Relaxed point defects in Ba2Y2Si2O9 (P21/c)

Each is one defect in a periodic cell, named by the atoms that it adds and removes. Nearby atoms may have rearranged, and its site needn't be the most stable one. Unless it was free, the lattice is the bulk crystal's, which may come from another functional.

Ba in place of one O atom (Ba17O71Si16Y16, charge +2), loosely relaxed in r2SCAN:
120
Lattice="-3.8901 0 -10.4359 0 -11.584 0 -15.2718 0 -0.0213" pbc="T T T"
O -10.703 -8.242 -10.295
O -13.276 -8.953 -10.089
O -6.099 -8.794 -10.067
O -18.214 -8.3 -10.091
Y -6.832 -4.577 -9.967
O -15.781 -9.034 -9.854
Y -14.429 -4.563 -9.935
Y -18.263 -4.549 -9.786
Y -10.635 -4.498 -9.787
O -8.622 -9.109 -9.552
O -10.617 -10.806 -9.361
O -12.571 -5.679 -9.372
O -8.677 -5.737 -9.366
O -17.923 -10.752 -9.342
O -4.954 -5.756 -9.273
O -16.301 -5.703 -9.344
Si -17.256 -9.252 -9.069
Si -10.273 -9.261 -9.12
Si -14.347 -9.321 -8.973
Si -7.147 -9.297 -8.932
Ba -16.308 -1.128 -8.751
Ba -12.461 -1.017 -8.755
Ba -8.768 -1.035 -8.778
Ba -4.866 -1.277 -8.624
O -14.407 -10.873 -8.519
O -6.77 -10.835 -8.531
O -6.818 -3.041 -8.298
O -14.305 -3.007 -8.235
O -10.654 -2.893 -8.083
Ba -4.499 -9.37 -8.001
O -3.034 -3.007 -8.027
O -10.508 -8.737 -7.608
O -14.314 -8.477 -7.6
O -6.899 -8.468 -7.561
Ba -16.209 -6.769 -6.855
Ba -8.727 -6.757 -6.858
Ba -12.426 -6.75 -6.946
Ba -5.007 -6.345 -6.697
Si -14.6 -3.474 -6.714
Si -7.072 -3.354 -6.727
Si -10.261 -3.368 -6.595
Si -2.586 -3.471 -6.548
O -8.809 -11.403 -6.362
O -14.322 -5.028 -6.428
O -10.504 -4.937 -6.382
O -16.228 -3.156 -6.441
O -8.64 -2.913 -6.395
O -16.281 -11.562 -6.334
O -12.352 -11.448 -6.326
O -4.547 -11.337 -6.326
O -2.87 -5.036 -6.303
O -6.936 -4.901 -6.311
Y -14.318 -10.335 -6.06
Y -6.894 -10.313 -5.897
Y -10.626 -10.188 -5.777
O -6.186 -2.41 -5.789
Y -2.608 -10.357 -5.559
O -14.028 -2.53 -5.531
O -3.109 -2.575 -5.314
O -10.817 -2.516 -5.341
O -5.095 -8.81 -5.222
O -15.969 -9.011 -5.058
O -12.742 -8.967 -5.104
O -8.383 -8.923 -5.087
Y -16.115 -1.406 -4.689
Y -8.785 -1.217 -4.656
Y -4.781 -1.225 -4.602
Y -12.467 -1.215 -4.547
O -14.393 -0.097 -4.167
O -6.798 -0.1 -4.208
O -10.534 -0.023 -4.052
O -2.896 -8.5 -4.009
O -10.571 -8.436 -4.027
O -16.304 -6.548 -4.014
O -12.463 -6.533 -3.997
O -8.691 -6.496 -3.995
O -2.727 -0.148 -3.98
Si -4.532 -8.105 -3.862
O -4.769 -6.506 -3.914
Si -16.532 -8.123 -3.813
Si -12.21 -8.112 -3.837
Si -8.943 -8.074 -3.827
Ba -14.356 -4.775 -3.563
Ba -10.604 -4.733 -3.548
Ba -6.763 -4.697 -3.47
Ba -2.898 -4.727 -3.459
O -8.617 -2.799 -2.998
O -12.572 -2.86 -2.895
O -16.117 -2.793 -2.883
O -4.948 -2.792 -2.91
O -12.603 -8.663 -2.365
O -4.939 -8.718 -2.412
O -8.526 -8.649 -2.387
O -0.876 -8.671 -2.322
Ba -14.372 -10.657 -1.717
Ba -6.806 -10.619 -1.714
Ba -2.894 -10.502 -1.685
Ba -10.56 -10.423 -1.702
Si -8.961 -2.333 -1.475
Si -12.162 -2.357 -1.419
Si -4.523 -2.326 -1.422
Si -1.296 -2.339 -1.371
O -2.911 -2.791 -1.27
O -6.705 -5.869 -1.156
O -10.552 -2.828 -1.219
O -12.321 -0.769 -1.221
O -8.803 -0.754 -1.233
O -4.708 -0.744 -1.177
O -10.592 -6.099 -1.133
O -2.91 -6.116 -1.127
O -14.392 -5.899 -1.141
O -1.109 -0.781 -1.004
Y -12.583 -7.055 -0.706
Y -8.577 -7.127 -0.658
Y -4.977 -7.095 -0.699
Y -0.933 -7.141 -0.603
O -8.259 -3.2 -0.313
O -0.74 -3.27 -0.166
O -12.786 -3.2 -0.186
O -5.101 -3.213 -0.2

Ba in place of one O atom (Ba17O71Si16Y16, charge +4), loosely relaxed in r2SCAN:
120
Lattice="-3.8901 0 -10.4359 0 -11.584 0 -15.2718 0 -0.0213" pbc="T T T"
O -14.141 -8.477 -10.244
O -10.799 -8.359 -10.162
O -6.337 -8.482 -10.106
O -18.533 -8.346 -10.081
Y -6.907 -4.583 -9.97
Y -18.167 -4.566 -9.855
Y -14.47 -4.5 -9.891
Y -10.62 -4.503 -9.838
Ba -4.818 -1.488 -9.62
O -12.544 -5.642 -9.385
O -4.965 -5.542 -9.406
O -8.659 -5.712 -9.341
O -6.626 -10.98 -9.187
O -18.48 -10.912 -9.194
O -16.341 -9.192 -9.239
O -8.589 -9.031 -9.17
O -16.312 -5.707 -9.23
O -10.538 -10.829 -9.131
Si -17.971 -9.368 -8.986
Si -6.985 -9.395 -8.958
Si -14.676 -9.254 -8.934
Si -10.253 -9.258 -8.928
O -14.29 -10.81 -8.784
Ba -12.441 -1.095 -8.752
Ba -16.306 -1.005 -8.763
Ba -8.702 -1.04 -8.604
O -6.667 -2.906 -8.348
O -14.352 -2.918 -8.212
O -3.159 -2.812 -8.178
O -10.581 -3.008 -8.05
O -10.571 -8.666 -7.451
O -14.391 -8.502 -7.53
O -6.553 -9.049 -7.415
O -3.07 -8.977 -7.413
Ba -4.853 -11.094 -7.171
Ba -8.584 -6.744 -7.023
Ba -4.877 -6.7 -7.043
Ba -12.465 -6.666 -6.916
Ba -16.281 -6.71 -6.847
Si -6.87 -3.248 -6.759
Si -14.746 -3.411 -6.718
Si -2.756 -3.337 -6.689
Si -10.118 -3.435 -6.565
O -16.377 -2.998 -6.56
O -14.471 -4.97 -6.453
O -2.985 -4.931 -6.527
O -12.378 -11.49 -6.362
O -16.264 -11.36 -6.405
O -6.671 -4.808 -6.395
O -8.507 -2.889 -6.423
O -10.279 -5.007 -6.257
O -8.709 -11.14 -6.18
Y -14.243 -10.307 -6.048
Y -10.759 -10.214 -5.753
O -6.158 -2.114 -5.838
Y -2.397 -9.984 -5.51
O -14.154 -2.503 -5.516
O -3.323 -2.45 -5.46
O -10.733 -2.539 -5.361
Y -7.118 -9.916 -5.33
O -4.855 -9.379 -5.035
O -12.673 -9.046 -4.997
O -15.839 -8.915 -4.941
O -8.063 -8.12 -4.861
Y -16.212 -1.307 -4.782
Y -12.491 -1.299 -4.605
Y -8.735 -1.225 -4.646
O -4.956 -6.795 -4.257
Y -4.829 -1.349 -4.172
O -14.397 -0.083 -4.24
O -2.959 -0.03 -4.242
O -12.41 -6.549 -4.085
O -10.563 -0.081 -4.06
O -6.745 -0.054 -4.067
O -10.466 -8.417 -4.034
Si -4.493 -8.274 -3.856
O -2.806 -8.331 -3.944
O -16.203 -6.466 -3.9
Si -12.121 -8.095 -3.795
Si -16.429 -8.025 -3.709
Ba -3.071 -4.96 -3.695
Si -8.951 -7.95 -3.525
Ba -6.794 -4.942 -3.525
Ba -14.298 -4.772 -3.443
Ba -10.659 -4.667 -3.436
O -16.439 -3.114 -3.434
O -8.844 -6.446 -2.997
O -8.523 -2.795 -3.024
O -4.901 -3.139 -2.844
O -12.592 -2.754 -2.839
O -8.492 -8.922 -2.327
O -4.857 -8.748 -2.348
O -0.841 -8.665 -2.255
O -12.477 -8.629 -2.305
Ba -14.304 -10.6 -1.896
Si -1.25 -2.552 -1.92
O -1.038 -0.947 -1.85
Ba -2.806 -10.508 -1.709
O -4.609 -0.871 -1.671
Ba -10.51 -10.543 -1.641
Ba -6.689 -10.661 -1.503
Si -8.878 -2.317 -1.506
Si -4.421 -2.46 -1.447
Si -12.128 -2.296 -1.363
O -2.783 -2.851 -1.256
O -10.496 -2.702 -1.259
O -3.013 -6.051 -1.187
O -8.66 -0.746 -1.244
O -14.24 -6.015 -1.073
O -6.593 -5.948 -1.102
O -12.394 -0.731 -1.08
O -10.718 -5.955 -1.045
O -15.582 -3.328 -0.888
Y -8.637 -7.054 -0.673
Y -4.892 -7.193 -0.571
Y -0.955 -7.065 -0.612
Y -12.453 -7.194 -0.48
O -8.21 -3.191 -0.333
O -12.633 -3.206 -0.118
O -4.994 -3.096 -0.094

Ba in place of one O atom (Ba17O71Si16Y16, charge -2), loosely relaxed in r2SCAN:
120
Lattice="-3.8901 0 -10.4359 0 -11.584 0 -15.2718 0 -0.0213" pbc="T T T"
O -14.139 -8.381 -10.442
O -6.619 -8.202 -10.299
O -18.432 -8.203 -10.13
O -11.463 -8.638 -9.984
Y -18.145 -4.587 -9.883
Y -14.27 -4.451 -9.903
Y -6.678 -4.46 -9.932
Y -10.526 -4.531 -9.75
O -7.235 -10.636 -9.561
O -17.76 -10.656 -9.538
O -8.984 -8.612 -9.448
O -8.517 -5.63 -9.359
O -14.444 -10.794 -9.293
O -12.523 -5.668 -9.318
O -4.855 -5.695 -9.323
O -16.156 -5.6 -9.339
Si -7.418 -9.089 -9.203
O -16.12 -8.615 -9.176
Si -14.549 -9.204 -9.107
Si -17.661 -9.13 -9.061
O -10.436 -10.863 -9.04
Si -10.455 -9.259 -8.919
Ba -4.738 -1.559 -8.861
Ba -16.422 -1.058 -8.697
Ba -12.437 -0.978 -8.678
Ba -8.495 -1.049 -8.621
Ba -4.883 -10.255 -8.213
O -14.353 -2.956 -8.153
O -18.171 -3.19 -8.143
O -6.609 -3.21 -8.051
O -10.636 -2.889 -8.1
O -6.99 -8.722 -7.671
O -14.08 -8.732 -7.636
O -18.031 -8.781 -7.505
O -10.616 -8.716 -7.396
Ba -16.142 -6.851 -6.929
Ba -4.827 -6.875 -6.942
Ba -12.439 -6.792 -6.904
Ba -8.633 -6.797 -6.898
Si -2.625 -3.625 -6.606
Si -14.65 -3.462 -6.644
Si -10.268 -3.445 -6.636
O -10.546 -5.025 -6.504
Si -7.002 -3.578 -6.532
O -16.019 -11.498 -6.384
O -2.826 -5.216 -6.395
O -14.336 -5.018 -6.395
O -8.63 -3.18 -6.404
O -12.354 -11.46 -6.255
O -8.771 -11.429 -6.279
O -16.291 -3.188 -6.32
O -6.723 -5.132 -6.196
Y -14.229 -10.291 -5.879
Y -2.607 -10.364 -5.745
Y -10.511 -10.261 -5.696
Y -6.804 -10.181 -5.68
O -3.413 -2.824 -5.468
O -14.032 -2.527 -5.479
O -10.831 -2.6 -5.385
O -6.487 -2.66 -5.312
O -16.015 -8.993 -5.062
O -8.566 -8.898 -5.133
O -12.731 -8.963 -4.933
O -5.75 -8.352 -4.718
Y -16.048 -1.342 -4.703
Y -8.556 -1.324 -4.696
Y -4.814 -1.268 -4.707
Y -12.396 -1.245 -4.45
O -3.076 -8.433 -4.181
O -2.679 -0.276 -4.153
O -16.365 -6.548 -4.08
O -14.332 -0.098 -4.106
O -6.799 -0.102 -4.078
O -12.357 -6.539 -3.965
O -10.431 -0.146 -4.023
Si -16.696 -8.104 -3.879
O -8.712 -6.519 -3.913
O -10.552 -8.516 -3.774
Si -8.929 -8.103 -3.776
Si -12.158 -8.109 -3.696
Si -4.648 -8.076 -3.598
Ba -14.334 -4.858 -3.559
Ba -10.539 -4.7 -3.572
Ba -2.91 -4.682 -3.569
Ba -6.693 -4.807 -3.421
O -4.665 -6.505 -3.183
O -16.158 -2.933 -3.073
O -12.511 -3.018 -2.92
O -4.918 -2.868 -2.904
O -8.575 -2.825 -2.926
O -8.374 -8.688 -2.385
O -1.053 -8.625 -2.375
O -4.783 -8.851 -2.171
O -12.594 -8.62 -2.222
Ba -14.41 -10.553 -1.718
Ba -2.792 -10.633 -1.713
Ba -10.456 -10.539 -1.68
Ba -6.681 -10.631 -1.564
O -12.382 -0.748 -1.638
Si -1.231 -2.438 -1.549
Si -12.164 -2.333 -1.496
Si -8.915 -2.337 -1.419
Si -4.495 -2.338 -1.446
O -2.859 -2.722 -1.303
O -0.893 -0.901 -1.283
O -4.72 -0.766 -1.272
O -14.197 -5.953 -1.185
O -10.502 -5.861 -1.176
O -2.73 -5.815 -1.193
O -10.546 -2.689 -1.181
O -8.641 -0.788 -1.113
O -6.632 -5.979 -1
Y -4.607 -6.939 -0.789
Y -8.564 -7.08 -0.68
Y -0.914 -7.046 -0.672
Y -12.306 -7.058 -0.577
O -0.649 -3.434 -0.414
O -8.308 -3.287 -0.257
O -5.044 -3.192 -0.186
O -12.841 -3.03 -0.221

Ba in place of one O atom (Ba17O71Si16Y16, charge +3, atomic moments summing to 0.6 μB), loosely relaxed in r2SCAN:
120
Lattice="-3.8901 0 -10.4359 0 -11.584 0 -15.2718 0 -0.0213" pbc="T T T"
O -14.17 -8.389 -10.244
O -6.414 -8.388 -10.169
O -10.803 -8.345 -10.171
O -18.57 -8.311 -10.074
Y -6.905 -4.561 -9.91
Y -14.46 -4.476 -9.871
Y -18.177 -4.524 -9.831
Y -10.6 -4.487 -9.828
Ba -4.878 -1.393 -9.676
O -6.674 -10.938 -9.413
O -12.529 -5.621 -9.383
O -4.953 -5.518 -9.417
O -16.362 -9.16 -9.266
O -8.66 -5.703 -9.315
O -18.484 -10.877 -9.223
O -10.516 -10.832 -9.204
O -16.296 -5.679 -9.225
O -8.597 -8.996 -9.142
O -14.298 -10.804 -9.001
Si -6.969 -9.383 -9.031
Si -18 -9.337 -8.981
Si -10.255 -9.263 -8.95
Si -14.696 -9.245 -8.977
Ba -12.419 -1.069 -8.762
Ba -16.332 -0.968 -8.743
Ba -8.634 -0.987 -8.524
O -6.622 -2.906 -8.264
O -14.338 -2.882 -8.192
O -3.206 -2.729 -8.16
O -10.58 -2.984 -8.04
O -6.509 -9.06 -7.501
O -10.624 -8.719 -7.463
O -14.391 -8.571 -7.539
O -3.015 -8.882 -7.415
Ba -4.886 -6.789 -7.095
Ba -8.616 -6.809 -7.013
Ba -4.745 -11.364 -6.938
Ba -16.286 -6.72 -6.867
Ba -12.48 -6.679 -6.93
Si -14.756 -3.397 -6.712
Si -6.889 -3.348 -6.71
Si -2.77 -3.319 -6.701
O -2.995 -4.92 -6.603
Si -10.128 -3.439 -6.561
O -16.388 -2.985 -6.575
O -14.478 -4.962 -6.474
O -6.759 -4.941 -6.467
O -16.182 -11.362 -6.368
O -8.514 -2.921 -6.389
O -12.399 -11.49 -6.347
O -10.308 -5.016 -6.283
O -8.83 -11.191 -6.154
Y -14.243 -10.289 -5.97
Y -10.784 -10.214 -5.71
Y -2.398 -9.996 -5.56
O -6.145 -2.421 -5.618
Y -7.098 -10.028 -5.5
O -14.172 -2.519 -5.481
O -3.32 -2.475 -5.436
O -10.747 -2.554 -5.346
O -4.868 -9.386 -5.033
O -12.688 -9.024 -4.962
O -15.827 -8.883 -4.958
O -8.071 -8.273 -4.881
Y -16.212 -1.298 -4.741
Y -12.502 -1.307 -4.576
Y -8.776 -1.244 -4.602
O -4.955 -6.792 -4.305
O -2.968 -0.05 -4.272
O -14.379 -0.083 -4.185
O -12.401 -6.535 -4.078
Y -4.839 -1.419 -4.114
O -6.741 -0.11 -4.136
O -10.469 -8.416 -4.022
O -2.812 -8.332 -3.975
O -10.606 -0.096 -4.011
Si -4.506 -8.27 -3.884
O -16.207 -6.458 -3.887
Si -12.114 -8.078 -3.771
Si -16.44 -8.02 -3.723
Ba -3.071 -4.969 -3.722
Ba -6.765 -4.927 -3.57
Si -8.927 -7.998 -3.542
Ba -14.292 -4.765 -3.448
Ba -10.638 -4.676 -3.436
O -16.452 -3.139 -3.415
O -8.8 -6.469 -3.076
O -8.528 -2.847 -3.01
O -4.856 -3.201 -2.769
O -12.575 -2.774 -2.812
O -4.856 -8.702 -2.358
O -8.52 -8.909 -2.279
O -0.848 -8.651 -2.266
O -12.469 -8.599 -2.279
Si -1.232 -2.545 -1.912
O -1.039 -0.934 -1.926
Ba -14.302 -10.565 -1.841
Ba -2.821 -10.488 -1.754
O -4.616 -0.891 -1.698
Ba -6.678 -10.633 -1.557
Ba -10.512 -10.536 -1.585
Si -8.866 -2.318 -1.506
Si -4.392 -2.465 -1.398
Si -12.121 -2.294 -1.339
O -8.633 -0.738 -1.336
O -3.014 -5.98 -1.181
O -2.747 -2.815 -1.194
O -10.483 -2.678 -1.228
O -14.23 -5.97 -1.061
O -10.694 -5.909 -1.054
O -6.581 -5.923 -1.103
O -12.41 -0.732 -1.078
O -15.532 -3.265 -0.874
Y -8.619 -7.029 -0.695
Y -4.857 -7.172 -0.555
Y -0.958 -7.021 -0.639
Y -12.437 -7.156 -0.466
O -8.186 -3.148 -0.31
O -12.612 -3.192 -0.082
O -4.961 -3.065 -0.028

Ba in place of one O atom (Ba17O71Si16Y16, charge -1, atomic moments summing to 0.5 μB), loosely relaxed in r2SCAN:
120
Lattice="-3.8901 0 -10.4359 0 -11.584 0 -15.2718 0 -0.0213" pbc="T T T"
O -14.142 -8.378 -10.446
O -6.634 -8.217 -10.3
O -18.477 -8.268 -10.103
O -11.485 -8.654 -9.979
Y -18.135 -4.6 -9.869
Y -14.246 -4.461 -9.894
Y -6.675 -4.499 -9.919
Y -10.532 -4.54 -9.744
O -17.756 -10.69 -9.469
O -7.263 -10.639 -9.528
O -9.009 -8.606 -9.457
O -8.513 -5.637 -9.362
O -14.442 -10.792 -9.298
O -12.513 -5.679 -9.311
O -4.853 -5.711 -9.31
O -16.149 -5.597 -9.342
Si -7.452 -9.083 -9.201
O -16.118 -8.611 -9.182
Si -14.542 -9.201 -9.109
O -10.447 -10.86 -9.017
Si -17.641 -9.148 -9.045
Si -10.472 -9.255 -8.91
Ba -4.714 -1.549 -8.932
Ba -16.339 -1.078 -8.705
Ba -12.442 -0.976 -8.677
Ba -8.553 -1.061 -8.646
Ba -4.914 -10.198 -8.27
O -18.173 -3.141 -8.151
O -6.606 -3.133 -8.096
O -14.331 -2.961 -8.15
O -10.644 -2.883 -8.099
O -6.999 -8.715 -7.676
O -14.084 -8.733 -7.635
O -18.043 -8.795 -7.499
O -10.615 -8.704 -7.39
Ba -16.141 -6.845 -6.928
Ba -12.439 -6.793 -6.889
Ba -8.627 -6.782 -6.886
Ba -4.824 -6.845 -6.93
Si -2.62 -3.592 -6.615
Si -14.641 -3.461 -6.638
Si -6.987 -3.532 -6.573
Si -10.262 -3.437 -6.636
O -10.54 -5.016 -6.506
O -16.053 -11.507 -6.384
O -2.83 -5.184 -6.422
O -14.337 -5.017 -6.387
O -8.62 -3.164 -6.428
O -12.354 -11.461 -6.253
O -8.729 -11.439 -6.289
O -16.283 -3.171 -6.338
O -6.697 -5.085 -6.248
Y -14.233 -10.297 -5.876
Y -2.606 -10.36 -5.729
Y -10.502 -10.268 -5.712
Y -6.811 -10.176 -5.67
O -3.386 -2.781 -5.466
O -14.031 -2.524 -5.47
O -10.81 -2.591 -5.378
O -6.472 -2.597 -5.363
O -16.026 -9.008 -5.066
O -8.56 -8.909 -5.133
O -12.741 -8.967 -4.931
O -5.73 -8.384 -4.734
Y -16.05 -1.347 -4.69
Y -8.566 -1.328 -4.688
Y -4.798 -1.274 -4.62
Y -12.395 -1.242 -4.443
O -3.073 -8.443 -4.183
O -16.363 -6.554 -4.1
O -2.688 -0.268 -4.136
O -14.34 -0.098 -4.105
O -6.785 -0.104 -4.078
O -8.707 -6.517 -3.954
O -10.418 -0.14 -4.037
Si -16.691 -8.109 -3.882
O -12.364 -6.545 -3.949
O -10.553 -8.513 -3.791
Si -8.931 -8.098 -3.786
Si -12.161 -8.117 -3.693
Si -4.645 -8.088 -3.601
Ba -10.543 -4.706 -3.574
Ba -2.911 -4.7 -3.588
Ba -14.335 -4.867 -3.545
Ba -6.706 -4.802 -3.436
O -4.679 -6.514 -3.203
O -16.185 -2.96 -3.071
O -12.509 -3.025 -2.921
O -4.9 -2.892 -2.893
O -8.585 -2.829 -2.919
O -8.372 -8.67 -2.392
O -1.047 -8.622 -2.378
O -4.781 -8.859 -2.174
O -12.584 -8.63 -2.216
Ba -14.402 -10.561 -1.7
Ba -2.779 -10.631 -1.683
Ba -10.449 -10.534 -1.692
O -12.372 -0.745 -1.66
Ba -6.688 -10.625 -1.559
Si -1.236 -2.463 -1.546
Si -12.174 -2.333 -1.498
Si -8.924 -2.343 -1.411
Si -4.497 -2.348 -1.431
O -0.884 -0.929 -1.289
O -4.724 -0.771 -1.291
O -14.198 -5.975 -1.16
O -10.487 -5.863 -1.177
O -2.727 -5.824 -1.197
O -10.558 -2.687 -1.156
O -2.862 -2.723 -1.245
O -8.643 -0.794 -1.108
O -6.632 -5.974 -1.011
Y -4.615 -6.944 -0.803
Y -8.558 -7.084 -0.678
Y -0.911 -7.067 -0.663
Y -12.281 -7.056 -0.587
O -0.651 -3.445 -0.397
O -8.317 -3.296 -0.25
O -5.071 -3.181 -0.173
O -12.883 -3 -0.224

Ba in place of one Y atom (Ba17O72Si16Y15, charge -1), relaxed in r2SCAN:
120
Lattice="-3.8901 0 -10.4359 0 -11.584 0 -15.2718 0 -0.0213" pbc="T T T"
O -18.456 -8.416 -10.443
O -14.053 -8.394 -10.326
O -6.44 -8.397 -10.286
O -10.883 -8.329 -10.152
Y -14.364 -4.475 -9.924
Y -6.724 -4.472 -9.909
Y -18.216 -4.543 -9.76
Y -10.57 -4.523 -9.764
O -12.545 -5.663 -9.355
O -4.916 -5.687 -9.361
O -6.81 -10.855 -9.297
O -14.428 -10.828 -9.309
O -16.265 -8.855 -9.317
O -16.192 -5.661 -9.323
O -8.576 -5.659 -9.273
O -10.531 -10.811 -9.242
O -8.646 -8.881 -9.23
Si -14.649 -9.251 -9.092
Si -7.016 -9.278 -9.059
Si -17.912 -9.102 -9.095
O -18.192 -10.69 -9.021
Si -10.267 -9.249 -8.979
Ba -16.317 -1.035 -8.813
Ba -8.689 -1.049 -8.752
Ba -4.841 -1.012 -8.767
Ba -12.485 -0.976 -8.732
O -14.368 -2.938 -8.189
O -6.654 -2.952 -8.146
O -18.246 -2.881 -8.132
O -10.721 -2.896 -8.108
O -3.003 -8.284 -7.742
O -6.61 -8.78 -7.58
O -14.25 -8.749 -7.614
O -10.601 -8.756 -7.468
Ba -8.604 -6.88 -6.912
Ba -16.203 -6.824 -6.914
Ba -12.472 -6.811 -6.945
Ba -4.908 -6.756 -6.882
Si -14.665 -3.454 -6.676
Si -10.293 -3.464 -6.662
Si -7.058 -3.456 -6.655
Si -2.64 -3.491 -6.653
O -2.868 -5.084 -6.595
O -10.494 -5.057 -6.539
O -14.35 -5.015 -6.454
O -8.679 -3.056 -6.492
O -8.728 -11.461 -6.365
O -6.838 -5.026 -6.415
O -16.292 -3.157 -6.364
O -15.983 -0.062 -6.438
O -5.081 -0.088 -6.361
O -12.341 -11.469 -6.315
Ba -2.928 -10.259 -6.011
Y -14.295 -10.325 -5.88
Y -6.752 -10.34 -5.843
Y -10.542 -10.264 -5.719
O -14.035 -2.569 -5.481
O -10.866 -2.665 -5.382
O -3.326 -2.729 -5.418
O -6.514 -2.617 -5.388
O -8.384 -8.953 -5.093
O -15.855 -8.879 -5.062
O -12.68 -9.024 -4.992
O -5.238 -8.993 -4.872
Y -16.175 -1.325 -4.676
Y -8.611 -1.334 -4.696
Y -12.441 -1.278 -4.561
Y -4.851 -1.319 -4.555
O -10.47 -0.151 -4.06
O -14.356 -0.119 -4.088
O -6.846 -0.145 -4.066
O -2.896 -8.372 -4.01
O -12.382 -6.564 -4.025
O -8.67 -6.532 -3.974
O -4.809 -6.529 -3.972
O -2.807 -0.364 -3.989
O -10.509 -8.502 -3.943
O -16.268 -6.5 -3.902
Si -16.534 -8.092 -3.825
Si -12.128 -8.129 -3.77
Si -8.889 -8.116 -3.81
Si -4.524 -8.098 -3.736
Ba -10.56 -4.733 -3.573
Ba -2.931 -4.733 -3.553
Ba -14.294 -4.785 -3.541
Ba -6.71 -4.784 -3.501
O -16.146 -2.894 -2.962
O -8.601 -2.843 -2.963
O -12.503 -2.874 -2.879
O -4.931 -2.908 -2.833
O -8.436 -8.66 -2.363
O -0.896 -8.695 -2.353
O -12.497 -8.641 -2.279
O -4.811 -8.623 -2.221
Ba -14.346 -10.582 -1.726
Ba -6.685 -10.587 -1.695
Ba -2.831 -10.571 -1.742
Ba -10.454 -10.524 -1.699
Si -1.236 -2.361 -1.452
Si -8.893 -2.331 -1.451
Si -12.136 -2.324 -1.41
Si -4.495 -2.34 -1.391
O -12.37 -0.738 -1.258
O -10.546 -5.902 -1.187
O -2.936 -5.904 -1.153
O -10.512 -2.684 -1.167
O -2.865 -2.704 -1.219
O -8.623 -0.77 -1.192
O -4.744 -0.76 -1.224
O -0.957 -0.798 -1.202
O -14.237 -5.892 -1.108
O -6.597 -5.913 -1.076
Y -8.556 -7.051 -0.681
Y -0.943 -7.056 -0.71
Y -12.41 -7.083 -0.583
Y -4.762 -7.102 -0.515
O -8.263 -3.251 -0.283
O -0.662 -3.261 -0.236
O -12.736 -3.169 -0.174
O -5.04 -3.173 -0.113

Y in place of one O atom (Ba16O71Si16Y17, charge +1, atomic moments summing to 1.3 μB), relaxed in r2SCAN:
120
Lattice="-3.8901 0 -10.4359 0 -11.584 0 -15.2718 0 -0.0213" pbc="T T T"
O -10.687 -8.251 -10.271
O -13.441 -8.844 -10.107
O -5.948 -8.856 -10.007
Y -6.806 -4.576 -9.961
Y -14.455 -4.551 -9.924
Y -18.26 -4.535 -9.812
Y -10.63 -4.473 -9.789
O -15.94 -9.079 -9.736
O -10.509 -10.778 -9.368
O -18.184 -10.743 -9.399
O -8.522 -8.961 -9.382
O -16.313 -5.722 -9.39
O -12.57 -5.652 -9.38
O -8.679 -5.695 -9.349
O -4.939 -5.693 -9.308
Si -17.559 -9.172 -9.202
Si -10.198 -9.232 -9.089
Si -14.456 -9.311 -8.964
Si -7.012 -9.282 -8.869
Ba -16.368 -1.032 -8.762
Ba -12.422 -1 -8.76
Ba -4.872 -1.303 -8.692
Ba -8.73 -1.042 -8.746
O -14.385 -10.878 -8.559
O -6.734 -10.845 -8.478
O -6.839 -3.03 -8.314
O -14.311 -2.944 -8.267
O -10.613 -2.896 -8.058
Y -4.506 -9.709 -7.966
O -3.038 -2.997 -8.042
O -10.528 -8.736 -7.585
O -14.379 -8.499 -7.572
O -6.621 -8.516 -7.487
Ba -12.465 -6.749 -6.968
Ba -16.313 -6.843 -6.932
Ba -8.655 -6.809 -6.906
Si -14.62 -3.454 -6.759
Ba -4.885 -6.491 -6.707
Si -7.029 -3.407 -6.745
Si -10.215 -3.396 -6.578
Si -2.578 -3.443 -6.562
O -14.41 -5.033 -6.544
O -16.229 -3.066 -6.482
O -4.603 -11.282 -6.353
O -10.458 -4.972 -6.393
O -6.906 -4.967 -6.395
O -16.303 -11.503 -6.339
O -12.354 -11.454 -6.334
O -8.83 -11.43 -6.338
O -2.822 -5.001 -6.281
O -8.592 -2.948 -6.344
Y -14.33 -10.334 -6.049
Y -6.873 -10.33 -5.851
Y -10.62 -10.196 -5.771
O -6.097 -2.503 -5.812
Y -2.64 -10.258 -5.533
O -13.99 -2.586 -5.55
O -10.798 -2.55 -5.329
O -3.088 -2.538 -5.329
O -15.991 -8.98 -5.051
O -12.742 -8.962 -5.121
O -8.402 -8.941 -5.11
O -5.293 -8.968 -4.896
Y -16.193 -1.369 -4.707
Y -12.481 -1.243 -4.573
Y -8.805 -1.231 -4.632
Y -4.773 -1.218 -4.62
O -6.818 -0.176 -4.193
O -14.401 -0.116 -4.198
O -10.56 -8.413 -4.064
O -2.938 -8.474 -3.978
O -16.335 -6.518 -4.043
O -12.468 -6.532 -3.993
O -8.666 -6.502 -4.015
O -2.785 -0.168 -3.964
O -10.562 -0.034 -4.039
Si -12.193 -8.111 -3.861
Si -16.569 -8.087 -3.817
Si -8.93 -8.078 -3.848
O -4.812 -6.55 -3.802
Si -4.578 -8.147 -3.717
Ba -14.366 -4.76 -3.621
Ba -10.586 -4.734 -3.539
Ba -6.746 -4.702 -3.534
Ba -2.934 -4.731 -3.469
O -8.6 -2.825 -2.984
O -16.146 -2.819 -2.94
O -12.574 -2.844 -2.871
O -4.954 -2.763 -2.912
O -12.547 -8.684 -2.394
O -8.522 -8.648 -2.399
O -0.905 -8.636 -2.335
O -4.861 -8.725 -2.219
Ba -14.39 -10.623 -1.766
Ba -6.773 -10.612 -1.739
Ba -2.856 -10.499 -1.659
Ba -10.556 -10.423 -1.688
Si -8.94 -2.324 -1.473
Si -12.147 -2.341 -1.399
Si -4.517 -2.313 -1.423
Si -1.294 -2.347 -1.426
O -2.907 -2.796 -1.278
O -8.779 -0.737 -1.274
O -10.564 -6.057 -1.157
O -14.376 -5.849 -1.182
O -6.72 -5.839 -1.158
O -10.533 -2.804 -1.217
O -12.322 -0.754 -1.188
O -4.687 -0.733 -1.154
O -2.917 -6.118 -1.113
O -1.101 -0.789 -1.086
Y -12.582 -7.04 -0.779
Y -8.575 -7.106 -0.66
Y -4.975 -7.04 -0.675
Y -0.906 -7.151 -0.576
O -8.235 -3.14 -0.28
O -0.705 -3.251 -0.221
O -12.742 -3.186 -0.152
O -5.102 -3.197 -0.206
O -14.309 -8.373 -0.081
